Relaxed structures: P63/mmc C(0001) on Fd-3m Si(111)

7 cells of C(0001) on 3 of Si(111), with [5-4-10] along [1-21]; the film is strained by +2.4% and +2.4% in the plane and +0.4% along its normal. The learned potential PET-MAD placed the film on the substrate, for up to three pairs of terminations. DFT then relaxed up to 6 Å on each side of the interface, with the rest of the substrate held and the rest of the film rigid, and the same atoms of each slab alone.

The interface (C56H3Si48), relaxed in r2SCAN+rVV10:
107
Lattice="0 6.6516 0 -5.7604 -3.3258 0 0 0 50.4" pbc="T T F"
H -3.829 0.006 6.63
H -5.749 3.332 6.63
H -1.909 3.332 6.63
Si -3.832 0.004 8.124
Si -5.752 3.33 8.124
Si -1.911 3.33 8.124
Si -5.753 1.111 8.88
Si -1.913 1.111 8.88
Si -3.833 4.437 8.88
Si -5.751 1.112 11.229
Si -1.911 1.112 11.229
Si -3.831 4.438 11.229
Si -5.751 -1.106 12.008
Si -3.831 2.22 12.008
Si -1.911 5.546 12.008
Si -1.92 -1.109 14.355
Si -3.84 2.217 14.355
Si 0 2.217 14.355
Si -3.84 0 15.139
Si 0 0 15.139
Si -1.92 3.326 15.139
Si -3.84 0 17.491
Si 0 0 17.491
Si -1.92 3.326 17.491
Si -3.84 -2.217 18.275
Si -1.92 1.109 18.275
Si 0 4.434 18.275
Si -3.84 -2.217 20.627
Si -1.92 1.109 20.627
Si 0 4.434 20.627
Si -1.92 -1.109 21.41
Si -3.84 2.217 21.41
Si 0 2.217 21.41
Si -1.92 -1.109 23.762
Si -3.84 2.217 23.762
Si 0 2.217 23.762
Si -3.84 0 24.546
Si 0 0 24.546
Si -1.92 3.326 24.546
Si -3.854 0.012 26.906
Si -5.755 3.324 26.9
Si -1.946 3.321 26.899
Si -3.849 -2.199 27.693
Si -1.916 1.097 27.689
Si -0.03 4.434 27.688
Si -3.841 -2.205 30.048
Si -0.018 4.417 30.042
Si -1.909 1.09 30.05
Si -3.845 2.206 30.619
Si -5.76 -1.114 30.873
Si -1.923 5.532 30.886
C -0.002 2.208 32.968
C -1.92 5.537 32.985
C -4.364 -1.599 33.219
C -3.318 -0.635 33.213
C -0.803 -0.149 33.224
C -1.117 1.24 33.229
C -0.285 3.659 33.222
C -1.639 4.085 33.215
C -3.583 0.775 33.257
C -4.954 1.269 33.26
C -2.469 1.717 33.273
C -5.213 2.701 33.268
C -2.728 3.148 33.261
C -4.099 3.643 33.266
C -5.474 -2.566 36.602
C -5.753 -1.142 36.598
C -3.283 -0.668 36.603
C -4.654 -0.191 36.601
C -0.812 -0.191 36.605
C -2.183 0.282 36.603
C -4.927 1.233 36.604
C -2.459 1.706 36.602
C -3.829 2.185 36.602
C -1.363 2.66 36.6
C -4.105 3.609 36.604
C -1.635 4.085 36.604
C -3.006 4.56 36.604
C -0.537 5.036 36.605
C -4.289 -1.618 39.96
C -5.661 -1.143 39.96
C -3.192 -0.668 39.96
C -0.723 -0.193 39.96
C -3.466 0.757 39.96
C -4.838 1.233 39.96
C -0.998 1.232 39.96
C -2.369 1.708 39.96
C -5.112 2.658 39.96
C -2.643 3.133 39.96
C -4.015 3.608 39.96
C -0.174 3.608 39.96
C -1.546 4.083 39.96
C -1.82 5.509 39.96
C -5.376 -2.563 43.508
C -5.65 -1.137 43.508
C -3.182 -0.662 43.508
C -4.553 -0.187 43.508
C -0.713 -0.187 43.508
C -2.084 0.288 43.508
C -4.827 1.238 43.508
C -2.359 1.713 43.508
C -3.73 2.188 43.508
C -1.261 2.664 43.508
C -4.005 3.614 43.508
C -1.536 4.089 43.508
C -2.907 4.564 43.508
C -0.439 5.039 43.508

The strained slab of P63/mmc C(0001) alone (C56), relaxed in r2SCAN+rVV10:
56
Lattice="0 6.6516 0 -5.7604 -3.3258 0 0 0 24" pbc="T T F"
C -4.381 -1.61 6.949
C -5.75 -1.132 6.95
C -4.926 1.242 6.95
C -1.087 1.241 6.949
C -5.204 2.666 6.949
C -0.266 3.618 6.949
C -3.283 -0.659 6.95
C -0.813 -0.183 6.95
C -3.554 0.767 6.95
C -2.456 1.72 6.951
C -2.736 3.143 6.95
C -4.106 3.618 6.95
C -1.637 4.093 6.951
C -1.912 5.517 6.95
C -5.51 -2.561 10.349
C -4.957 1.235 10.35
C -1.393 2.665 10.35
C -3.312 -0.663 10.352
C -4.684 -0.188 10.35
C -0.847 -0.189 10.35
C -2.216 0.29 10.352
C -2.49 1.712 10.35
C -3.861 2.191 10.351
C -0.023 2.19 10.353
C -4.138 3.617 10.351
C -1.668 4.09 10.351
C -3.039 4.564 10.35
C -0.566 5.038 10.351
C -4.346 -1.619 13.753
C -5.718 -1.143 13.753
C -3.249 -0.668 13.753
C -0.78 -0.193 13.753
C -3.523 0.757 13.753
C -4.895 1.232 13.753
C -1.055 1.232 13.753
C -2.426 1.707 13.753
C -5.169 2.657 13.753
C -2.701 3.133 13.753
C -4.072 3.608 13.753
C -0.232 3.608 13.753
C -1.603 4.083 13.753
C -1.878 5.508 13.753
C -5.433 -2.563 17.301
C -5.708 -1.138 17.301
C -3.239 -0.663 17.301
C -4.611 -0.188 17.301
C -0.77 -0.188 17.301
C -2.142 0.287 17.301
C -4.885 1.238 17.301
C -2.416 1.713 17.301
C -3.787 2.188 17.301
C -1.319 2.663 17.301
C -4.062 3.613 17.301
C -1.593 4.088 17.301
C -2.965 4.564 17.301
C -0.496 5.039 17.301
